Relaxed structures: I-42m Zr3GeO8(001) on R-3m Sb2Te2Se(0001)

3 cells of Zr3GeO8(001) on 5 of Sb2Te2Se(0001), with [1-10] along [10-10]; the film is strained by +2.7% and −1.2% in the plane and −0.3% along its normal. The learned potential PET-MAD placed the film on the substrate, for up to three pairs of terminations. DFT then relaxed up to 6 Å on each side of the interface, with the rest of the substrate held and the rest of the film rigid, and the same atoms of each slab alone.

The interface (12 Ge, 96 O, 30 Sb, 15 Se, 30 Te and 36 Zr atoms), relaxed in r2SCAN+rVV10:
219
Lattice="0 7.273 0 -10.4977 -3.6365 0 0 0 64" pbc="T T F"
Te -8.393 -0.001 6.923
Te -4.194 -0.001 6.923
Te -10.493 3.635 6.923
Te -6.294 3.635 6.923
Te -2.095 3.635 6.923
Sb -8.394 -2.423 8.646
Sb -10.494 1.214 8.646
Sb -6.295 1.213 8.646
Sb -2.096 1.214 8.646
Sb -4.195 4.85 8.646
Se -10.492 -1.21 10.443
Se -6.293 -1.21 10.443
Se -8.392 2.427 10.443
Se -4.193 2.427 10.443
Se -2.094 6.063 10.443
Sb -8.398 0 12.236
Sb -4.199 0 12.236
Sb 0 0 12.236
Sb -6.299 3.636 12.236
Sb -2.099 3.637 12.236
Te -8.398 -2.424 13.971
Te -6.299 1.212 13.971
Te -2.099 1.212 13.971
Te -4.199 4.849 13.971
Te 0 4.849 13.971
Te -6.299 -1.212 17.08
Te -8.398 2.424 17.08
Te -4.199 2.424 17.08
Te 0 2.424 17.08
Te -2.099 6.061 17.08
Sb -8.398 0 18.814
Sb -4.199 0 18.814
Sb 0 0 18.814
Sb -6.299 3.636 18.814
Sb -2.099 3.637 18.814
Se -8.398 -2.424 20.596
Se -6.299 1.212 20.596
Se -2.099 1.212 20.596
Se -4.199 4.849 20.596
Se 0 4.849 20.596
Sb -6.299 -1.212 22.377
Sb -8.398 2.424 22.377
Sb -4.199 2.424 22.377
Sb 0 2.424 22.377
Sb -2.099 6.061 22.377
Te -8.398 0 24.111
Te -4.199 0 24.111
Te 0 0 24.111
Te -6.299 3.636 24.111
Te -2.099 3.637 24.111
Te -8.398 -2.424 27.22
Te -6.299 1.212 27.22
Te -2.099 1.212 27.22
Te -4.199 4.849 27.22
Te 0 4.849 27.22
Sb -6.299 -1.212 28.955
Sb -8.398 2.424 28.955
Sb -4.199 2.424 28.955
Sb 0 2.424 28.955
Sb -2.099 6.061 28.955
Se -8.39 0 30.729
Se -4.196 -0.046 30.747
Se -0.001 7.266 30.725
Se -6.302 3.665 30.769
Se -2.093 3.669 30.771
Sb -8.377 -2.439 32.523
Sb -4.197 4.844 32.513
Sb -0.02 4.833 32.517
Sb -6.308 1.2 32.583
Sb -2.091 1.199 32.586
Te -6.326 -1.219 34.255
Te -8.361 2.44 34.272
Te -4.191 2.38 34.297
Te -0.028 2.439 34.275
Te -2.07 6.054 34.253
O -9.52 -3 36.975
O -9.269 0.626 36.973
O -6.021 0.665 36.977
O -2.269 0.66 36.975
O -5.768 4.254 36.974
O -2.522 4.26 36.977
Ge -7.645 0.647 37.702
Ge -0.646 0.648 37.702
Ge -4.146 4.28 37.703
Zr -4.144 0.662 37.896
Zr -7.643 4.265 37.896
Zr -0.644 4.263 37.897
O -4.157 -1.413 38.604
O -7.636 -0.928 38.618
O -7.662 2.215 38.626
O -0.649 2.214 38.63
O -4.142 2.718 38.641
O -0.649 6.345 38.616
O -8.984 -2.979 39.566
O -9.784 0.651 39.565
O -5.486 0.665 39.566
O -2.784 0.658 39.566
O -6.284 4.29 39.565
O -1.987 4.296 39.566
Zr -9.325 -1.168 40.418
Zr -5.879 -1.176 40.399
Zr -9.376 2.454 40.404
Zr -5.824 2.476 40.425
Zr -2.379 2.46 40.409
Zr -2.325 6.111 40.415
O -7.598 -0.591 41.33
O -4.098 3.044 41.34
O -0.599 6.682 41.329
O -4.108 -1.405 41.36
O -7.608 2.234 41.368
O -0.608 2.235 41.37
O -9.61 0.875 42.145
O -2.611 0.872 42.145
O -6.111 4.509 42.144
O -2.091 4.532 42.15
O -9.089 -2.74 42.151
O -5.59 0.894 42.151
Zr -7.598 0.846 43.042
Zr -0.599 0.846 43.042
Zr -4.099 4.482 43.042
Ge -4.099 0.846 43.095
Ge -7.599 4.483 43.095
Ge -0.6 4.483 43.095
O -7.594 -1.238 43.992
O -4.111 -0.707 43.991
O -4.095 2.398 43.992
O -7.61 2.93 43.991
O -0.612 2.93 43.991
O -0.596 6.035 43.992
O -9.727 -2.785 44.718
O -8.975 0.84 44.719
O -1.977 0.84 44.719
O -6.228 0.852 44.718
O -5.476 4.476 44.719
O -2.728 4.488 44.718
Zr -9.348 -0.972 45.644
Zr -5.849 -0.971 45.632
Zr -9.348 2.666 45.632
Zr -5.848 2.665 45.644
Zr -2.35 2.666 45.632
Zr -2.349 6.301 45.644
O -7.593 -1.373 46.613
O -4.106 -0.568 46.612
O -4.094 2.263 46.613
O -7.605 3.068 46.612
O -0.606 3.068 46.612
O -0.595 5.9 46.613
O -9.618 -2.778 47.334
O -9.079 0.837 47.335
O -2.08 0.837 47.335
O -6.119 0.858 47.334
O -5.579 4.474 47.335
O -2.62 4.495 47.334
Ge -7.599 0.846 48.309
Zr -4.099 0.846 48.256
Ge -0.6 0.846 48.309
Zr -7.598 4.482 48.256
Ge -4.099 4.483 48.309
Zr -0.599 4.482 48.256
O -4.095 -1.238 49.206
O -7.61 -0.707 49.205
O -7.594 2.398 49.206
O -0.596 2.398 49.206
O -4.111 2.93 49.205
O -0.612 6.566 49.205
O -8.975 -2.796 49.933
O -5.476 0.84 49.933
O -9.727 0.852 49.932
O -2.728 0.852 49.932
O -6.228 4.488 49.932
O -1.977 4.476 49.933
Zr -9.348 -0.971 50.846
Zr -5.849 2.666 50.846
Zr -2.35 6.302 50.846
Zr -5.848 -0.972 50.858
Zr -9.348 2.665 50.858
Zr -2.349 2.665 50.858
O -4.094 -1.373 51.827
O -7.605 -0.568 51.826
O -7.593 2.263 51.827
O -0.595 2.263 51.827
O -4.106 3.068 51.826
O -0.606 6.705 51.826
O -9.096 -2.796 52.563
O -5.596 0.84 52.563
O -9.599 0.854 52.562
O -2.6 0.854 52.562
O -6.099 4.491 52.562
O -2.097 4.477 52.563
Zr -7.597 0.845 53.492
Ge -4.098 0.846 53.51
Zr -0.599 0.845 53.492
Ge -7.598 4.482 53.51
Zr -4.098 4.481 53.492
Ge -0.599 4.482 53.51
O -7.604 -1.229 54.376
O -4.098 -0.714 54.374
O -4.105 2.407 54.376
O -7.598 2.923 54.374
O -0.599 2.923 54.374
O -0.605 6.044 54.376
O -9.698 -2.791 55.209
O -9.004 0.847 55.211
O -6.198 0.846 55.209
O -2.005 0.847 55.211
O -5.504 4.484 55.211
O -2.699 4.482 55.209
Zr -9.351 -0.971 56.061
Zr -5.851 -0.972 56.064
Zr -9.351 2.664 56.064
Zr -5.851 2.665 56.061
Zr -2.352 2.664 56.064
Zr -2.352 6.301 56.061
O -7.602 -1.093 57.042
O -4.102 -0.851 57.042
O -4.102 2.544 57.042
O -7.601 2.785 57.042
O -0.603 2.785 57.042
O -0.603 6.181 57.042

The strained slab of I-42m Zr3GeO8(001) alone (12 Ge, 96 O and 36 Zr atoms), relaxed in r2SCAN+rVV10:
144
Lattice="0 7.273 0 -10.4977 -3.6365 0 0 0 33.6" pbc="T T F"
O -9.471 -2.556 6.765
O -9.229 1.081 6.765
O -5.971 1.08 6.765
O -2.23 1.081 6.764
O -5.73 4.718 6.764
O -2.473 4.717 6.766
Ge -7.599 1.075 7.488
Ge -0.601 1.075 7.488
Ge -4.101 4.712 7.488
Zr -7.599 -2.553 7.7
Zr -4.099 1.083 7.7
Zr -0.6 4.72 7.7
O -4.102 -0.991 8.415
O -7.604 -0.493 8.414
O -7.602 2.645 8.414
O -0.603 2.645 8.415
O -4.105 3.144 8.413
O -0.606 6.78 8.413
O -8.945 -2.572 9.363
O -9.745 1.065 9.367
O -5.445 1.065 9.363
O -2.746 1.065 9.367
O -6.246 4.702 9.367
O -1.947 4.701 9.363
Zr -9.349 -0.739 10.209
Zr -5.795 -0.746 10.21
Zr -2.351 -0.739 10.209
Zr -9.294 2.89 10.21
Zr -5.85 2.898 10.209
Zr -2.296 2.89 10.21
O -4.075 -1.329 11.127
O -7.574 2.308 11.127
O -0.575 2.308 11.127
O -7.573 -0.518 11.164
O -4.073 3.119 11.164
O -0.574 6.756 11.164
O -9.06 -2.805 11.946
O -9.581 0.828 11.947
O -5.561 0.832 11.946
O -2.582 0.828 11.947
O -6.081 4.464 11.947
O -2.062 4.469 11.946
Zr -7.57 0.868 12.841
Zr -0.571 0.868 12.841
Zr -4.071 4.504 12.841
Ge -4.071 0.868 12.894
Ge -7.571 4.505 12.894
Ge -0.572 4.505 12.894
O -7.566 -1.216 13.791
O -4.083 -0.685 13.789
O -4.067 2.42 13.791
O -7.582 2.952 13.789
O -0.584 2.952 13.789
O -0.568 6.057 13.791
O -9.699 -2.763 14.517
O -8.947 0.862 14.518
O -6.2 0.874 14.517
O -1.949 0.862 14.518
O -5.448 4.498 14.518
O -2.7 4.51 14.517
Zr -9.319 -0.95 15.443
Zr -5.821 -0.949 15.431
Zr -9.32 2.688 15.431
Zr -5.82 2.687 15.443
Zr -2.322 2.688 15.431
Zr -2.321 6.323 15.443
O -7.565 -1.352 16.412
O -4.078 -0.546 16.411
O -4.066 2.285 16.412
O -7.577 3.09 16.411
O -0.578 3.09 16.411
O -0.567 5.922 16.412
O -9.59 -2.756 17.133
O -9.05 0.859 17.133
O -6.091 0.88 17.133
O -2.052 0.859 17.133
O -5.551 4.496 17.133
O -2.592 4.517 17.133
Ge -7.571 0.868 18.108
Zr -4.071 0.868 18.055
Ge -0.572 0.868 18.108
Zr -7.57 4.504 18.055
Ge -4.071 4.505 18.108
Zr -0.571 4.504 18.055
O -4.067 -1.216 19.005
O -7.582 -0.685 19.003
O -7.566 2.42 19.005
O -0.568 2.42 19.005
O -4.083 2.952 19.003
O -0.584 6.588 19.003
O -8.947 -2.775 19.732
O -9.699 0.874 19.731
O -5.448 0.862 19.732
O -2.7 0.874 19.731
O -6.2 4.51 19.731
O -1.949 4.498 19.732
Zr -9.32 -0.949 20.645
Zr -5.821 2.688 20.645
Zr -2.322 6.324 20.645
Zr -5.82 -0.95 20.657
Zr -9.319 2.686 20.657
Zr -2.321 2.687 20.657
O -4.066 -1.351 21.626
O -7.577 -0.546 21.625
O -7.565 2.285 21.626
O -0.567 2.285 21.626
O -4.078 3.09 21.625
O -0.578 6.727 21.625
O -9.068 -2.775 22.361
O -9.57 0.876 22.361
O -5.568 0.862 22.361
O -2.572 0.876 22.361
O -6.071 4.513 22.361
O -2.069 4.498 22.361
Zr -7.569 0.867 23.29
Ge -4.07 0.868 23.309
Zr -0.571 0.867 23.29
Ge -7.569 4.504 23.309
Zr -4.07 4.503 23.29
Ge -0.571 4.504 23.309
O -7.576 -1.207 24.174
O -4.07 -0.692 24.173
O -4.077 2.429 24.174
O -7.57 2.945 24.173
O -0.571 2.945 24.173
O -0.577 6.066 24.174
O -9.669 -2.769 25.008
O -8.975 0.869 25.01
O -6.17 0.868 25.008
O -1.977 0.869 25.01
O -5.476 4.506 25.01
O -2.671 4.504 25.008
Zr -5.823 -0.95 25.863
Zr -9.322 -0.95 25.86
Zr -9.322 2.686 25.863
Zr -5.823 2.687 25.86
Zr -2.324 2.686 25.863
Zr -2.324 6.323 25.86
O -7.574 -1.071 26.841
O -4.074 -0.829 26.841
O -4.074 2.566 26.841
O -7.573 2.807 26.841
O -0.575 2.807 26.841
O -0.575 6.202 26.841

The interface (12 Ge, 96 O, 30 Sb, 15 Se, 30 Te and 36 Zr atoms), relaxed in r2SCAN+rVV10:
219
Lattice="0 7.273 0 -10.4977 -3.6365 0 0 0 64" pbc="T T F"
Te -8.393 -0.001 6.982
Te -4.194 -0.001 6.982
Te -10.493 3.635 6.982
Te -6.294 3.635 6.982
Te -2.095 3.635 6.982
Sb -8.394 -2.423 8.705
Sb -10.494 1.214 8.705
Sb -6.295 1.213 8.705
Sb -2.096 1.214 8.705
Sb -4.195 4.85 8.705
Se -10.492 -1.21 10.502
Se -6.293 -1.21 10.502
Se -8.392 2.427 10.502
Se -4.193 2.427 10.502
Se -2.094 6.063 10.502
Sb -8.398 0 12.295
Sb -4.199 0 12.295
Sb 0 0 12.295
Sb -6.299 3.636 12.295
Sb -2.099 3.637 12.295
Te -8.398 -2.424 14.03
Te -6.299 1.212 14.03
Te -2.099 1.212 14.03
Te -4.199 4.849 14.03
Te 0 4.849 14.03
Te -6.299 -1.212 17.139
Te -8.398 2.424 17.139
Te -4.199 2.424 17.139
Te 0 2.424 17.139
Te -2.099 6.061 17.139
Sb -8.398 0 18.873
Sb -4.199 0 18.873
Sb 0 0 18.873
Sb -6.299 3.636 18.873
Sb -2.099 3.637 18.873
Se -8.398 -2.424 20.654
Se -6.299 1.212 20.654
Se -2.099 1.212 20.654
Se -4.199 4.849 20.654
Se 0 4.849 20.654
Sb -6.299 -1.212 22.436
Sb -8.398 2.424 22.436
Sb -4.199 2.424 22.436
Sb 0 2.424 22.436
Sb -2.099 6.061 22.436
Te -8.398 0 24.17
Te -4.199 0 24.17
Te 0 0 24.17
Te -6.299 3.636 24.17
Te -2.099 3.637 24.17
Te -8.398 -2.424 27.279
Te -6.299 1.212 27.279
Te -2.099 1.212 27.279
Te -4.199 4.849 27.279
Te 0 4.849 27.279
Sb -6.299 -1.212 29.014
Sb -8.398 2.424 29.014
Sb -4.199 2.424 29.014
Sb 0 2.424 29.014
Sb -2.099 6.061 29.014
Se -8.391 -0.038 30.764
Se -4.194 -0.013 30.818
Se -0.004 0.023 30.798
Se -2.098 3.626 30.824
Se -6.287 3.663 30.796
Sb -8.398 -2.46 32.597
Sb -10.495 1.176 32.608
Sb -6.295 1.18 32.612
Sb -2.113 1.17 32.579
Sb -4.181 4.803 32.578
Te -6.285 -1.202 34.288
Te -4.232 2.379 34.315
Te -0.01 2.429 34.289
Te -2.047 6.011 34.307
Te -8.386 2.406 34.357
O -9.941 -2.821 36.945
O -6.627 4.444 36.947
O -3.234 0.025 36.977
O -10.377 0.864 37
O -6.205 0.861 36.999
O -2.853 3.656 36.97
Zr -10.159 -0.965 37.837
Zr -6.416 -0.968 37.836
Zr -2.915 5.465 37.849
Zr -3.162 1.831 37.854
Zr -10.02 2.689 37.864
Zr -6.553 2.685 37.867
O -8.287 -0.792 38.597
O -1.346 1.903 38.733
O -8.288 2.042 38.725
O -4.729 5.539 38.732
O -4.782 2.705 38.805
O -1.295 6.343 38.799
O -9.782 -3.133 39.612
O -10.295 0.379 39.639
O -6.279 0.38 39.638
O -6.793 4.14 39.613
O -3.322 0.598 39.663
O -2.753 4.233 39.658
Zr -8.287 0.523 40.444
Zr -1.297 0.513 40.473
Zr -4.779 4.15 40.473
Ge -4.806 0.507 40.61
Ge -8.287 4.142 40.56
Ge -1.271 4.143 40.609
O -8.286 -1.545 41.376
O -4.763 -1.07 41.434
O -4.829 2.083 41.441
O -8.288 2.564 41.407
O -1.316 2.566 41.433
O -1.246 5.719 41.438
O -10.389 -3.118 42.162
O -9.67 0.505 42.16
O -6.903 0.509 42.159
O -2.674 0.5 42.171
O -3.399 4.141 42.168
O -6.183 4.151 42.163
Zr -10.035 -1.31 43.093
Zr -6.536 -1.309 43.081
Zr -10.036 2.327 43.081
Zr -6.536 2.326 43.093
Zr -3.037 2.327 43.081
Zr -3.036 5.963 43.093
O -8.28 -1.712 44.062
O -4.793 -0.907 44.06
O -4.781 1.925 44.062
O -8.292 2.73 44.06
O -1.294 2.73 44.06
O -1.282 5.561 44.062
O -10.306 -3.117 44.783
O -9.766 0.499 44.783
O -6.806 0.52 44.783
O -2.767 0.499 44.783
O -6.267 4.136 44.783
O -3.307 4.156 44.783
Zr -4.786 0.508 45.704
Zr -8.285 4.144 45.704
Zr -1.287 4.144 45.704
Ge -8.286 0.508 45.757
Ge -1.288 0.508 45.757
Ge -4.787 4.144 45.757
O -4.782 -1.577 46.654
O -8.297 -1.045 46.653
O -8.281 2.06 46.654
O -1.283 2.06 46.654
O -4.798 2.591 46.653
O -1.299 6.228 46.653
O -9.663 -3.135 47.382
O -10.414 0.513 47.38
O -6.163 0.502 47.382
O -3.416 0.513 47.38
O -6.915 4.15 47.38
O -2.664 4.138 47.382
Zr -10.036 -1.309 48.295
Zr -6.536 -1.31 48.307
Zr -10.035 2.326 48.307
Zr -6.536 2.327 48.295
Zr -3.036 2.326 48.307
Zr -3.037 5.964 48.295
O -8.292 -0.907 49.274
O -8.28 1.925 49.276
O -1.282 1.925 49.276
O -4.793 2.73 49.274
O -4.781 5.561 49.276
O -1.294 6.366 49.274
O -9.766 -3.138 49.997
O -10.306 0.52 49.997
O -6.267 0.499 49.997
O -3.307 0.52 49.997
O -2.767 4.136 49.997
O -6.806 4.156 49.997
Zr -8.285 0.508 50.918
Zr -1.287 0.508 50.918
Zr -4.786 4.144 50.918
Ge -4.787 0.508 50.971
Ge -8.286 4.144 50.971
Ge -1.288 4.144 50.971
O -8.281 -1.577 51.868
O -4.798 -1.045 51.867
O -4.782 2.06 51.868
O -8.297 2.591 51.867
O -1.299 2.591 51.867
O -1.283 5.696 51.868
O -10.423 -3.126 52.626
O -9.653 0.506 52.625
O -6.924 0.511 52.626
O -2.655 0.506 52.625
O -6.154 4.142 52.625
O -3.425 4.147 52.626
Zr -10.036 -1.31 53.529
Zr -6.537 -1.31 53.526
Zr -10.036 2.326 53.526
Zr -6.537 2.326 53.529
Zr -3.038 2.326 53.526
Zr -3.038 5.963 53.529
O -8.287 -1.74 54.438
O -4.788 -0.874 54.435
O -4.788 1.896 54.438
O -8.287 2.763 54.435
O -1.289 2.763 54.435
O -1.288 5.533 54.438
O -10.276 -3.123 55.365
O -9.794 0.513 55.364
O -6.776 0.514 55.365
O -2.796 0.513 55.364
O -6.295 4.149 55.364
O -3.277 4.15 55.365
Zr -4.786 0.511 56.097
Zr -8.285 4.147 56.097
Zr -1.287 4.147 56.097
Ge -8.286 0.512 56.351
Ge -1.288 0.512 56.351
Ge -4.787 4.148 56.351
O -4.788 -1.448 57.015
O -8.285 -1.165 57.014
O -8.287 2.189 57.015
O -1.288 2.189 57.015
O -4.786 2.472 57.014
O -1.286 6.108 57.014

The strained slab of I-42m Zr3GeO8(001) alone (12 Ge, 96 O and 36 Zr atoms), relaxed in r2SCAN+rVV10:
144
Lattice="0 7.273 0 -10.4977 -3.6365 0 0 0 33.6" pbc="T T F"
O -9.964 -2.768 6.757
O -3.164 -0.039 6.791
O -10.408 0.884 6.84
O -6.14 0.902 6.841
O -2.908 3.599 6.789
O -6.586 4.522 6.758
Zr -10.16 -0.942 7.684
Zr -6.389 -0.926 7.682
Zr -3.166 1.784 7.673
Zr -10.034 2.735 7.683
Zr -6.523 2.751 7.684
Zr -2.9 5.42 7.674
O -8.275 -0.754 8.423
O -8.277 2.092 8.501
O -1.357 1.91 8.568
O -4.704 5.549 8.575
O -4.776 2.71 8.656
O -1.285 6.343 8.652
O -9.775 -3.1 9.433
O -6.783 4.17 9.436
O -10.282 0.385 9.487
O -6.272 0.386 9.49
O -3.321 0.601 9.5
O -2.738 4.236 9.499
Zr -8.278 0.536 10.276
Zr -1.294 0.521 10.305
Zr -4.765 4.158 10.308
Ge -8.28 4.16 10.383
Ge -4.797 0.518 10.456
Ge -1.26 4.154 10.453
O -8.277 -1.53 11.207
O -8.281 2.577 11.221
O -4.755 -1.06 11.277
O -4.819 2.092 11.286
O -1.305 2.576 11.274
O -1.237 5.729 11.283
O -10.376 -3.108 11.994
O -9.657 0.517 12
O -6.899 0.521 12
O -2.664 0.511 12.006
O -6.179 4.161 11.995
O -3.392 4.151 12.007
Zr -10.024 -1.3 12.928
Zr -6.525 -1.299 12.916
Zr -10.024 2.338 12.916
Zr -6.524 2.337 12.928
Zr -3.026 2.338 12.916
Zr -3.025 5.973 12.928
O -8.269 -1.701 13.897
O -4.782 -0.896 13.896
O -4.77 1.935 13.897
O -8.281 2.74 13.896
O -1.282 2.74 13.896
O -1.271 5.572 13.897
O -10.294 -3.106 14.618
O -9.755 0.509 14.618
O -6.795 0.53 14.618
O -2.756 0.509 14.618
O -6.255 4.146 14.618
O -3.296 4.167 14.618
Zr -4.775 0.518 15.54
Zr -8.274 4.155 15.54
Zr -1.275 4.155 15.54
Ge -8.275 0.518 15.593
Ge -1.276 0.518 15.593
Ge -4.775 4.155 15.593
O -4.771 -1.566 16.49
O -8.286 -1.034 16.488
O -8.27 2.07 16.49
O -1.272 2.07 16.49
O -4.787 2.602 16.488
O -1.288 6.238 16.488
O -9.651 -3.124 17.217
O -10.403 0.524 17.216
O -6.152 0.512 17.217
O -3.404 0.524 17.216
O -2.653 4.149 17.217
O -6.904 4.16 17.216
Zr -10.024 -1.299 18.13
Zr -6.524 -1.3 18.142
Zr -10.024 2.337 18.142
Zr -6.525 2.338 18.13
Zr -3.025 2.337 18.142
Zr -3.026 5.974 18.13
O -8.281 -0.896 19.11
O -8.269 1.935 19.111
O -1.271 1.935 19.111
O -4.782 2.74 19.11
O -4.77 5.572 19.111
O -1.282 6.377 19.11
O -9.755 -3.127 19.832
O -10.294 0.53 19.832
O -6.255 0.509 19.832
O -3.296 0.53 19.832
O -2.756 4.146 19.832
O -6.795 4.167 19.832
Zr -8.274 0.518 20.753
Ge -4.775 0.518 20.806
Zr -1.275 0.518 20.753
Ge -8.275 4.155 20.806
Zr -4.775 4.155 20.753
Ge -1.276 4.155 20.806
O -8.27 -1.566 21.703
O -4.787 -1.034 21.702
O -4.771 2.07 21.703
O -8.286 2.602 21.702
O -1.288 2.602 21.702
O -1.272 5.707 21.703
O -10.412 -3.115 22.461
O -9.642 0.516 22.461
O -6.913 0.521 22.461
O -2.643 0.516 22.461
O -6.143 4.153 22.461
O -3.413 4.158 22.461
Zr -10.025 -1.3 23.364
Zr -6.526 -1.3 23.361
Zr -10.025 2.337 23.361
Zr -6.525 2.337 23.364
Zr -3.027 2.337 23.361
Zr -3.026 5.973 23.364
O -8.276 -1.73 24.274
O -4.777 -0.864 24.27
O -4.776 1.907 24.274
O -8.276 2.773 24.27
O -1.278 2.773 24.27
O -1.277 5.543 24.274
O -10.264 -3.112 25.2
O -9.783 0.523 25.199
O -6.765 0.524 25.2
O -2.784 0.523 25.199
O -6.284 4.16 25.199
O -3.266 4.161 25.2
Zr -4.775 0.521 25.933
Zr -8.274 4.158 25.933
Zr -1.276 4.158 25.933
Ge -8.275 0.522 26.186
Ge -1.277 0.522 26.186
Ge -4.776 4.159 26.186
O -8.274 -1.154 26.85
O -4.774 2.482 26.85
O -1.275 6.119 26.85
O -4.776 -1.437 26.851
O -8.276 2.199 26.851
O -1.277 2.199 26.851
